Relaxed surfaces of Ta4AlC3 (P63/mmc)

Miller indices refer to the conventional cell with roughly a = 3.1 Å, c = 24.1 Å. A slab's termination, or an adsorbate's site, needn't be the most stable one. Unless it was free, the lattice is the bulk crystal's, which may come from another functional.

A (0001) slab (2 Al, 6 C and 8 Ta atoms), relaxed in RPBE with the first 8 atoms held:
16
Lattice="3.1515 0 0 -1.5758 2.7293 0 0 0 37.0061" pbc="T T F"
Al 1.576 0.91 6.18
Ta 0 0 8.463
C 0 1.82 9.66
Ta 1.576 0.91 10.949
C 0 0 12.293
Ta 0 1.82 13.637
C 1.576 0.91 14.921
Ta 0 0 16.121
Al 0 1.82 18.384
Ta 0 0 20.639
C 1.576 0.91 21.854
Ta 0 1.82 23.145
C 0 0 24.469
Ta 1.576 0.91 25.818
C 0 1.82 27.131
Ta 0 0 28.285

A (0001) slab with O added as an adsorbate (8 Al, 24 C, 1 O and 32 Ta atoms), relaxed in RPBE with the first 32 atoms held:
65
Lattice="6.3031 0 0 -3.1515 5.4586 0 0 0 37.0061" pbc="T T F"
Ta 0 0 6.214
Ta 3.152 0 6.214
Ta -1.576 2.729 6.214
Ta 1.576 2.729 6.214
C 0 1.82 7.372
C 3.152 1.82 7.372
C -1.576 4.549 7.372
C 1.576 4.549 7.372
Ta 1.576 0.91 8.683
Ta 4.727 0.91 8.683
Ta 0 3.639 8.683
Ta 3.152 3.639 8.683
C 0 0 10.028
C 3.152 0 10.028
C -1.576 2.729 10.028
C 1.576 2.729 10.028
Ta 0 1.82 11.372
Ta 3.152 1.82 11.372
Ta -1.576 4.549 11.372
Ta 1.576 4.549 11.372
C 1.576 0.91 12.656
C 4.727 0.91 12.656
C 0 3.639 12.656
C 3.152 3.639 12.656
Ta 0 0 13.856
Ta 3.152 0 13.856
Ta -1.576 2.729 13.856
Ta 1.576 2.729 13.856
Al 0 1.82 16.121
Al 3.152 1.82 16.121
Al -1.576 4.549 16.121
Al 1.576 4.549 16.121
Ta 0 0 18.382
Ta 3.152 0 18.382
Ta -1.576 2.729 18.382
Ta 1.576 2.729 18.382
C 1.576 0.91 19.587
C 4.727 0.91 19.587
C 0 3.639 19.587
C 3.152 3.639 19.588
Ta 0 1.82 20.881
Ta 3.152 1.822 20.875
Ta -1.578 4.548 20.875
Ta 1.578 4.548 20.875
C 3.152 0 22.205
C 1.579 2.731 22.213
C 4.724 2.731 22.213
C 3.152 5.455 22.213
Ta 1.574 0.911 23.558
Ta 4.729 0.911 23.558
Ta 0 3.638 23.558
Ta 3.152 3.639 23.567
C 0 1.82 24.843
C 3.152 1.811 24.853
C -1.568 4.553 24.853
C 1.568 4.553 24.853
Ta 0 0.002 26.039
Ta 3.152 0 26.045
Ta -1.574 2.729 26.039
Ta 1.574 2.729 26.039
Al 3.152 3.639 28.24
Al 1.461 0.976 28.373
Al 4.842 0.976 28.373
Al 0 3.507 28.373
O 3.152 0 28.64

A (0001) slab with O added as an adsorbate (8 Al, 24 C, 1 O and 32 Ta atoms), relaxed in RPBE with the first 32 atoms held:
65
Lattice="6.3031 0 0 -3.1515 5.4586 0 0 0 37.0061" pbc="T T F"
Al 1.576 0.91 6.18
Al 4.727 0.91 6.18
Al 0 3.639 6.18
Al 3.152 3.639 6.18
Ta 0 0 8.463
Ta 3.152 0 8.463
Ta -1.576 2.729 8.463
Ta 1.576 2.729 8.463
C 0 1.82 9.66
C 3.152 1.82 9.66
C -1.576 4.549 9.66
C 1.576 4.549 9.66
Ta 1.576 0.91 10.949
Ta 4.727 0.91 10.949
Ta 0 3.639 10.949
Ta 3.152 3.639 10.949
C 0 0 12.293
C 3.152 0 12.293
C -1.576 2.729 12.293
C 1.576 2.729 12.293
Ta 0 1.82 13.637
Ta 3.152 1.82 13.637
Ta -1.576 4.549 13.637
Ta 1.576 4.549 13.637
C 1.576 0.91 14.921
C 4.727 0.91 14.921
C 0 3.639 14.921
C 3.152 3.639 14.921
Ta 0 0 16.121
Ta 3.152 0 16.121
Ta -1.576 2.729 16.121
Ta 1.576 2.729 16.121
Al 0 1.82 18.38
Al 3.152 1.821 18.381
Al -1.577 4.548 18.381
Al 1.577 4.548 18.381
Ta 0 0.001 20.627
Ta 3.152 0 20.621
Ta -1.575 2.729 20.627
Ta 1.575 2.729 20.627
C 1.576 0.91 21.841
C 4.728 0.91 21.841
C 0 3.639 21.841
C 3.152 3.639 21.841
Ta 0 1.82 23.128
Ta 3.152 1.814 23.134
Ta -1.571 4.552 23.134
Ta 1.571 4.552 23.134
C 3.152 0 24.447
C 1.578 2.73 24.458
C 4.725 2.73 24.458
C 3.152 5.456 24.458
Ta 1.563 0.917 25.81
Ta 4.74 0.917 25.81
Ta 0 3.624 25.81
Ta 3.152 3.639 25.801
C 0 1.82 27.074
C 3.152 1.821 27.113
C -1.577 4.548 27.113
C 1.577 4.548 27.113
Ta 3.152 0 28.23
Ta 1.597 2.742 28.306
Ta 4.706 2.742 28.306
Ta 3.152 5.434 28.306
O 3.152 3.639 29.451
